Relaxed structures from a DFT study of Rh(acac)3 adsorbed on Si-terminated MnP-type RhSi(011) (axes b < a < c) precovered with 2.5 N(CH3)2 per nm²

They can include metastable forms and reference structures, such as a clean host or a free molecule. Learned potentials proposed many of the starting structures, and made any amorphous part.

A slab (C23H45N4O6Rh49Si48), relaxed in rev-vdW-DF2 with the first 48 atoms held:
175
Lattice="13.2151 0 0 -5.5688 11.9845 0 0 0 30" pbc="T T F"
Si 12.645 1.027 6
Si 5.431 1.414 6
Si 7.949 4.023 6
Si 0.735 4.41 6
Si 3.253 7.019 6
Si 9.255 7.406 6
Si -1.443 10.016 6
Si 4.559 10.403 6
Rh 10.353 0.718 6.726
Rh 1.421 2.201 6.726
Rh 5.657 3.714 6.726
Rh 9.94 5.197 6.726
Rh 0.961 6.71 6.726
Rh 5.244 8.194 6.726
Rh -3.735 9.707 6.726
Rh 0.548 11.19 6.726
Rh 3.475 0.243 6.992
Rh 7.711 1.756 6.992
Rh -1.221 3.239 6.992
Rh 3.015 4.752 6.992
Rh 7.298 6.235 6.992
Rh -1.681 7.748 6.992
Rh 2.602 9.231 6.992
Rh 6.838 10.744 6.992
Si 3.701 2.543 7.718
Si 9.702 2.93 7.718
Si -0.995 5.539 7.718
Si 5.006 5.926 7.718
Si 7.524 8.535 7.718
Si 0.31 8.922 7.718
Si 2.828 11.531 7.718
Si -4.386 11.918 7.718
Si 0.161 2.173 8.795
Si 6.162 2.559 8.795
Si 8.68 5.169 8.795
Si 1.466 5.556 8.795
Si 3.984 8.165 8.795
Si -3.23 8.552 8.795
Si -0.712 11.161 8.795
Si 5.289 11.548 8.795
Rh 6.848 0.35 9.521
Rh 11.084 1.863 9.521
Rh 2.152 3.346 9.521
Rh 6.388 4.859 9.521
Rh -2.544 6.343 9.521
Rh 1.692 7.856 9.521
Rh 5.975 9.339 9.521
Rh -3.004 10.852 9.521
Rh 8.43 2.916 9.718
Rh -0.459 4.391 9.706
Rh 3.737 5.938 9.695
Rh 8.05 7.389 9.731
Rh -0.957 8.925 9.712
Rh 3.358 10.382 9.724
Rh 7.566 11.918 9.733
Rh 4.259 1.42 9.756
Si 4.409 3.744 10.423
Si 10.452 4.074 10.443
Si 9.111 0.708 10.491
Si 1.941 1.075 10.477
Si -0.261 6.719 10.457
Si 5.746 7.071 10.47
Si 8.248 9.712 10.49
Si 1.074 10.056 10.479
Si 5.663 0.358 11.72
Si 11.659 0.79 11.724
Si 0.944 3.412 11.7
Si 6.964 3.747 11.679
Si 9.413 6.432 11.677
Si 2.247 6.796 11.712
Si 4.731 9.434 11.681
Si -2.447 9.787 11.718
Rh 3.007 4.568 12.141
Rh 3.298 0.14 12.194
Rh 7.711 1.537 12.223
Rh -1.385 3.147 12.167
Rh 7.104 6.108 12.22
Rh -1.704 7.54 12.175
Rh 2.421 9.123 12.221
Rh 6.843 10.551 12.256
Rh 4.957 2.529 12.415
Rh 9.206 4.123 12.417
Rh 0.298 5.577 12.41
Rh -0.183 10.095 12.434
Rh 0.708 1.149 12.467
Rh 4.524 7.127 12.473
Rh 8.827 8.606 12.464
Rh 4.124 11.603 12.472
Si -1.994 5.3 13.025
Si 6.546 8.29 13.031
Si 5.172 4.901 13.146
Si 2.706 2.348 13.203
Si 9.902 1.948 13.263
Si 0.471 7.907 13.266
Si -4.161 10.96 13.316
Si 1.859 11.188 13.374
C 4.941 2.847 14.589
H 5.722 0.892 14.843
H 6.969 2.153 14.764
O 5.315 4.231 14.778
H -1.881 11.14 14.923
H 11.681 0.592 14.97
N 10.23 2.096 14.975
N 0.408 7.538 14.972
H 3.69 9.041 15.012
C 5.967 1.913 15.15
C 3.522 2.564 15.056
H 2.416 6.939 15.073
H -1.657 7.906 15.092
N -3.955 10.923 15.065
N 1.746 11.15 15.124
H 8.893 3.714 15.192
H 9.253 6.547 15.204
H -0.032 10.039 15.177
H 3.411 1.51 15.355
H 5.187 9.939 15.396
H 9.052 0.291 15.45
H 0.711 3.644 15.548
H 7.215 10.809 15.497
C 11.272 1.356 15.646
C 9.712 3.212 15.734
C 1.544 7.06 15.724
C -0.837 7.498 15.703
C 4.532 9.116 15.715
C -2.655 10.982 15.69
O 4.512 6.773 15.789
C 5.261 7.815 15.838
H 1.154 1.974 15.944
H 10.499 3.972 15.934
H 7.16 8.758 15.92
C 0.658 10.547 15.86
H 12.099 2.022 15.952
C 2.775 3.397 15.983
H -1.108 6.457 15.983
C 6.653 7.805 16.013
C -5.041 10.953 16.015
C 2.657 11.835 16.014
H 5.973 1.969 16.247
C 1.34 3.023 16.213
H 1.33 6.079 16.183
C 8.952 6.84 16.228
H -2.417 10.046 16.236
C 7.463 6.699 16.329
H 9.273 7.88 16.378
H 0.095 11.315 16.431
H -2.597 11.808 16.431
H 1.822 7.752 16.546
H 7.715 0.663 16.568
H 10.892 0.853 16.561
O 3.161 4.453 16.566
Rh 5.099 5.078 16.642
H -0.761 8.085 16.641
H 1.041 9.808 16.59
H -5.087 11.923 16.552
H 9.31 2.872 16.71
O 7.044 5.541 16.689
H 4.126 9.351 16.714
H 8.291 10.171 16.791
H 3.058 11.134 16.769
H 9.459 6.173 16.939
H 1.046 3.223 17.253
O 5.569 3.393 17.649
O 4.781 6.114 18.33
C 5.65 3.322 18.925
H 5.41 1.194 19.035
H 7.091 1.744 19.052
C 6.083 1.969 19.432
C 4.971 5.654 19.509
C 5.383 4.354 19.836
H 6.09 1.919 20.527
H 3.672 7.023 20.52
H 5.368 7.526 20.466
C 4.706 6.658 20.602
H 5.499 4.123 20.893
H 4.864 6.233 21.599

A slab (C23H45N4O6Rh49Si48), relaxed in rev-vdW-DF2 with the first 48 atoms held:
175
Lattice="13.2151 0 0 -5.5688 11.9845 0 0 0 30" pbc="T T F"
Si 12.645 1.027 6
Si 5.431 1.414 6
Si 7.949 4.023 6
Si 0.735 4.41 6
Si 3.253 7.019 6
Si 9.255 7.406 6
Si -1.443 10.016 6
Si 4.559 10.403 6
Rh 10.353 0.718 6.726
Rh 1.421 2.201 6.726
Rh 5.657 3.714 6.726
Rh 9.94 5.197 6.726
Rh 0.961 6.71 6.726
Rh 5.244 8.194 6.726
Rh -3.735 9.707 6.726
Rh 0.548 11.19 6.726
Rh 3.475 0.243 6.992
Rh 7.711 1.756 6.992
Rh -1.221 3.239 6.992
Rh 3.015 4.752 6.992
Rh 7.298 6.235 6.992
Rh -1.681 7.748 6.992
Rh 2.602 9.231 6.992
Rh 6.838 10.744 6.992
Si 3.701 2.543 7.718
Si 9.702 2.93 7.718
Si -0.995 5.539 7.718
Si 5.006 5.926 7.718
Si 7.524 8.535 7.718
Si 0.31 8.922 7.718
Si 2.828 11.531 7.718
Si -4.386 11.918 7.718
Si 0.161 2.173 8.795
Si 6.162 2.559 8.795
Si 8.68 5.169 8.795
Si 1.466 5.556 8.795
Si 3.984 8.165 8.795
Si -3.23 8.552 8.795
Si -0.712 11.161 8.795
Si 5.289 11.548 8.795
Rh 6.848 0.35 9.521
Rh 11.084 1.863 9.521
Rh 2.152 3.346 9.521
Rh 6.388 4.859 9.521
Rh -2.544 6.343 9.521
Rh 1.692 7.856 9.521
Rh 5.975 9.339 9.521
Rh -3.004 10.852 9.521
Rh 8.432 2.917 9.718
Rh -0.462 4.391 9.71
Rh 3.737 5.939 9.691
Rh 8.051 7.387 9.725
Rh -0.962 8.919 9.714
Rh 3.359 10.381 9.715
Rh 7.568 11.923 9.73
Rh 4.259 1.423 9.767
Si 4.414 3.743 10.429
Si 9.114 0.707 10.494
Si 1.936 1.077 10.494
Si 10.452 4.068 10.459
Si -0.265 6.714 10.473
Si 5.747 7.071 10.466
Si 8.242 9.715 10.466
Si 1.075 10.06 10.456
Si 5.657 0.38 11.724
Si 11.651 0.788 11.733
Si 0.943 3.408 11.712
Si 6.978 3.764 11.689
Si 9.43 6.415 11.672
Si 2.246 6.808 11.711
Si 4.726 9.448 11.671
Si -2.446 9.783 11.693
Rh 3.005 4.58 12.126
Rh 3.305 0.152 12.207
Rh 7.707 1.547 12.219
Rh -1.377 3.138 12.185
Rh 7.114 6.125 12.219
Rh -1.691 7.537 12.211
Rh 2.417 9.136 12.198
Rh 6.836 10.55 12.232
Rh 4.967 2.567 12.446
Rh 0.308 5.588 12.429
Rh 8.828 8.601 12.427
Rh -0.193 10.094 12.394
Rh 0.709 1.128 12.497
Rh 9.218 4.114 12.451
Rh 4.518 7.145 12.465
Rh 4.103 11.6 12.481
Si -1.982 5.294 13.03
Si 6.543 8.303 12.998
Si 5.166 4.947 13.137
Si 2.715 2.357 13.202
Si 9.9 1.917 13.299
Si 0.495 7.929 13.29
Si -4.169 10.901 13.306
Si 1.816 11.195 13.346
C 4.914 2.987 14.634
H 6.975 2.456 14.817
O 5.264 4.379 14.798
H -0.514 10.598 14.85
H 5.859 1.093 14.901
H -3.355 8.66 14.927
H 11.49 0.287 15.003
N 10.226 1.966 15.018
N 0.617 7.721 15.016
H 2.644 8.249 15.016
H 4.553 9.431 15.037
N -3.883 10.697 15.024
C 3.474 2.7 15.062
H 0.707 2.87 15.125
N 1.487 11.204 15.067
C 6 2.13 15.208
H 9.08 3.714 15.275
H -1.364 7.069 15.283
H 1.134 0.68 15.429
H 3.376 1.688 15.484
C -3.274 9.522 15.611
C 0.211 10.836 15.647
H 3.399 11.892 15.562
C 11.195 1.111 15.672
C 1.878 7.887 15.714
C 9.84 3.116 15.805
C 2.626 3.648 15.783
O 4.765 7.028 15.85
H -2.202 9.681 15.833
H 6.09 10.005 15.762
H 12.108 1.674 15.944
C -0.441 7.215 15.863
C 5.229 9.338 15.899
C 1.185 3.289 16.026
H 10.706 3.783 16.016
C -4.057 11.78 15.959
H 2.219 6.929 16.133
C 5.662 7.912 16.108
C 2.454 11.636 16.053
O 2.956 4.795 16.218
H 6.009 2.194 16.307
H 0.636 4.184 16.345
H -0.158 6.25 16.328
H 9.492 6.155 16.253
H 0.302 9.961 16.313
H -0.209 11.667 16.251
H 2.464 0.06 16.47
H 1.788 8.611 16.549
H 7.67 0.544 16.608
H 10.783 0.678 16.606
C 6.959 7.663 16.577
H 7.623 8.523 16.616
H -3.767 9.265 16.567
Rh 4.895 5.203 16.656
H -0.658 7.924 16.688
H 1.126 2.539 16.832
H 9.406 2.801 16.774
H 4.672 9.654 16.798
H 2.641 10.833 16.794
H -4.789 11.518 16.752
C 7.497 6.427 16.961
O 6.836 5.337 17.111
C 8.975 6.303 17.218
O 4.872 3.407 17.585
H 9.384 7.212 17.678
H 9.178 5.433 17.855
O 4.412 6.189 18.331
H 3.795 1.241 18.652
C 4.537 3.244 18.811
H 5.514 1.351 19.049
C 4.531 1.801 19.25
C 4.151 5.629 19.451
C 4.187 4.252 19.72
H 2.882 7.164 20.233
H 4.288 1.691 20.313
C 3.774 6.599 20.542
H 3.93 3.939 20.73
H 4.587 7.326 20.681
H 3.572 6.093 21.492

A slab (C23H45N4O6Rh49Si48), relaxed in rev-vdW-DF2 with the first 48 atoms held:
175
Lattice="13.2151 0 0 -5.5688 11.9845 0 0 0 30" pbc="T T F"
Si 12.645 1.027 6
Si 5.431 1.414 6
Si 7.949 4.023 6
Si 0.735 4.41 6
Si 3.253 7.019 6
Si 9.255 7.406 6
Si -1.443 10.016 6
Si 4.559 10.403 6
Rh 10.353 0.718 6.726
Rh 1.421 2.201 6.726
Rh 5.657 3.714 6.726
Rh 9.94 5.197 6.726
Rh 0.961 6.71 6.726
Rh 5.244 8.194 6.726
Rh -3.735 9.707 6.726
Rh 0.548 11.19 6.726
Rh 3.475 0.243 6.992
Rh 7.711 1.756 6.992
Rh -1.221 3.239 6.992
Rh 3.015 4.752 6.992
Rh 7.298 6.235 6.992
Rh -1.681 7.748 6.992
Rh 2.602 9.231 6.992
Rh 6.838 10.744 6.992
Si 3.701 2.543 7.718
Si 9.702 2.93 7.718
Si -0.995 5.539 7.718
Si 5.006 5.926 7.718
Si 7.524 8.535 7.718
Si 0.31 8.922 7.718
Si 2.828 11.531 7.718
Si -4.386 11.918 7.718
Si 0.161 2.173 8.795
Si 6.162 2.559 8.795
Si 8.68 5.169 8.795
Si 1.466 5.556 8.795
Si 3.984 8.165 8.795
Si -3.23 8.552 8.795
Si -0.712 11.161 8.795
Si 5.289 11.548 8.795
Rh 6.848 0.35 9.521
Rh 11.084 1.863 9.521
Rh 2.152 3.346 9.521
Rh 6.388 4.859 9.521
Rh -2.544 6.343 9.521
Rh 1.692 7.856 9.521
Rh 5.975 9.339 9.521
Rh -3.004 10.852 9.521
Rh 4.229 1.393 9.716
Rh 8.437 2.927 9.724
Rh -0.467 4.385 9.724
Rh 3.735 5.922 9.725
Rh 8.057 7.383 9.712
Rh -0.961 8.917 9.707
Rh 3.355 10.383 9.72
Rh 7.561 11.909 9.723
Si 9.125 0.709 10.477
Si 1.931 1.071 10.461
Si 4.429 3.717 10.478
Si 10.457 4.089 10.482
Si -0.281 6.71 10.466
Si 5.758 7.068 10.457
Si 8.254 9.703 10.478
Si 1.048 10.058 10.462
Si 5.598 0.439 11.666
Si 11.704 0.794 11.672
Si 0.906 3.442 11.672
Si 6.943 3.799 11.708
Si 9.474 6.411 11.702
Si 2.249 6.787 11.716
Si 4.742 9.452 11.674
Si -2.438 9.78 11.704
Rh 3.302 0.144 12.206
Rh 7.696 1.559 12.233
Rh -1.409 3.179 12.247
Rh 3.013 4.559 12.228
Rh 7.127 6.15 12.199
Rh -1.683 7.562 12.191
Rh 2.44 9.145 12.191
Rh 6.848 10.551 12.236
Rh 9.193 4.141 12.435
Rh 0.286 5.615 12.433
Rh 4.519 7.135 12.437
Rh 8.828 8.599 12.443
Rh 0.713 1.139 12.46
Rh 5.003 2.617 12.453
Rh -0.178 10.105 12.467
Rh 4.145 11.636 12.502
Si 9.927 1.966 13.045
Si 2.719 2.316 13.01
Si 6.533 8.303 13.019
Si 1.825 11.286 12.997
Si 5.223 4.958 13.297
Si -2.001 5.358 13.316
Si 0.482 7.903 13.311
Si -4.16 10.924 13.312
H 1.402 5.782 14.941
H -2.232 7.653 14.929
N 5.396 4.905 15.031
N -2.324 5.548 15.016
H 7.325 5.744 15.002
N 0.758 7.782 15.028
N -3.981 10.867 15.041
H -2.096 11.805 15.021
H 0.503 1.887 15.056
H 7.161 2.077 15.214
H 3.674 9.043 15.334
H 3.489 4.085 15.351
H 0.245 9.787 15.382
H 7.357 9.979 15.364
H 10.762 3.483 15.461
H 6.279 0.589 15.631
C -2.583 6.852 15.599
H 0.08 3.477 15.691
C 6.57 5.402 15.727
C 1.117 6.541 15.688
H 2.272 10.862 15.677
C -2.784 11.318 15.73
H 9.545 7.006 15.766
C 4.366 4.412 15.926
C 10.545 4.457 15.916
C 0.446 8.86 15.944
C 8.258 10.254 15.929
C 6.958 1.357 16.027
C 0.562 2.524 15.958
H 5.337 9.047 16.009
H 1.618 2.698 16.202
H 9.473 4.478 16.191
C 4.281 9.264 16.225
H -2.251 10.463 16.193
H 7.022 4.606 16.35
H 0.279 6.136 16.29
C 2.994 11.417 16.273
H 6.313 6.25 16.393
H 1.979 6.7 16.365
H 8.666 9.344 16.411
H 2.529 0.048 16.535
C 8.248 0.774 16.541
H 4.732 3.56 16.531
H -0.457 8.632 16.545
H 4.043 5.206 16.626
H -2.078 6.946 16.58
H 1.278 9.04 16.648
C 4.133 10.695 16.678
H 7.955 10.958 16.724
O 11.791 1.668 16.85
H 6.461 1.904 16.844
H -2.088 4.526 16.853
H 3.972 8.592 17.045
C -0.178 1.856 17.082
O 8.975 1.603 17.196
O 5.066 11.115 17.448
C 0.522 1.477 18.241
Rh 10.553 0.967 18.262
H 1.584 1.72 18.265
O 10.597 2.817 19.036
C 0.015 0.773 19.344
O 12.013 0.417 19.526
H 9.585 5.235 19.488
O 9.23 0.22 19.571
C 9.802 3.165 19.977
H 1.967 0.726 20.296
C 9.9 4.624 20.348
C 0.95 0.347 20.448
C 8.66 0.967 20.441
H -4.59 11.233 20.494
C 8.887 2.338 20.65
H -2.268 4.88 20.562
H 1.309 11.785 20.655
H 9.276 4.875 21.213
C 7.652 0.244 21.299
H 0.566 0.702 21.415
H 8.295 2.811 21.432
H 2.58 11.399 21.824
H 7.179 0.907 22.032
